Relaxed structures: Fm-3m PrN(100) on Fm-3m MgS(100)

1 cell of PrN(100) on 1 of MgS(100), with [01-1] along [011]; the film is strained by −0.4% and −0.4% in the plane and +0.5% along its normal. The learned potential PET-MAD placed the film on the substrate, for up to three pairs of terminations. DFT then relaxed up to 6 Å on each side of the interface, with the rest of the substrate held and the rest of the film rigid, and the same atoms of each slab alone.

The interface (7 Mg, 9 N, 9 Pr and 7 S atoms), relaxed in r2SCAN+rVV10:
32
Lattice="3.6629 0 0 0 3.6629 0 0 0 53.76" pbc="T T F"
S 1.83 1.828 7.287
Mg 3.66 3.662 7.47
Mg 1.831 1.831 9.898
S 3.662 3.66 9.978
Mg 0 0 12.542
S 1.831 1.831 12.542
S 0 0 15.132
Mg 1.831 1.831 15.132
Mg 0 0 17.722
S 1.831 1.831 17.722
S 0.002 0.001 20.348
Mg 1.833 1.832 20.279
S 1.832 1.832 22.839
Mg 0.001 0 23.102
N 0.002 0.001 25.627
Pr 1.833 1.832 25.643
Pr 0.002 0.001 28.202
N 1.833 1.833 28.199
N 0.002 0.001 30.809
Pr 1.834 1.832 30.809
Pr 0.002 0.001 33.423
N 1.834 1.832 33.423
N 0.002 0.001 36.037
Pr 1.834 1.832 36.037
Pr 0.002 0.001 38.65
N 1.834 1.832 38.65
N 0.002 0.001 41.264
Pr 1.834 1.832 41.264
Pr 0.003 0.001 43.902
N 1.832 1.835 43.993
N 3.662 3.656 46.366
Pr 1.835 1.834 46.478

The strained slab of Fm-3m PrN(100) alone (9 N and 9 Pr atoms), relaxed in r2SCAN+rVV10:
18
Lattice="3.6629 0 0 0 3.6629 0 0 0 34.56" pbc="T T F"
Pr 1.837 1.835 6.893
N 3.661 3.655 6.997
Pr 0.003 0 9.433
N 1.836 1.833 9.372
N 0.003 0.001 12.053
Pr 1.835 1.832 12.053
Pr 0.003 0.001 14.667
N 1.835 1.832 14.667
N 0.003 0.001 17.28
Pr 1.835 1.832 17.28
Pr 0.003 0.001 19.894
N 1.835 1.832 19.894
N 0.003 0.001 22.508
Pr 1.835 1.832 22.508
Pr 0.004 0 25.145
N 1.833 1.835 25.237
N 3.663 3.656 27.61
Pr 1.836 1.834 27.722
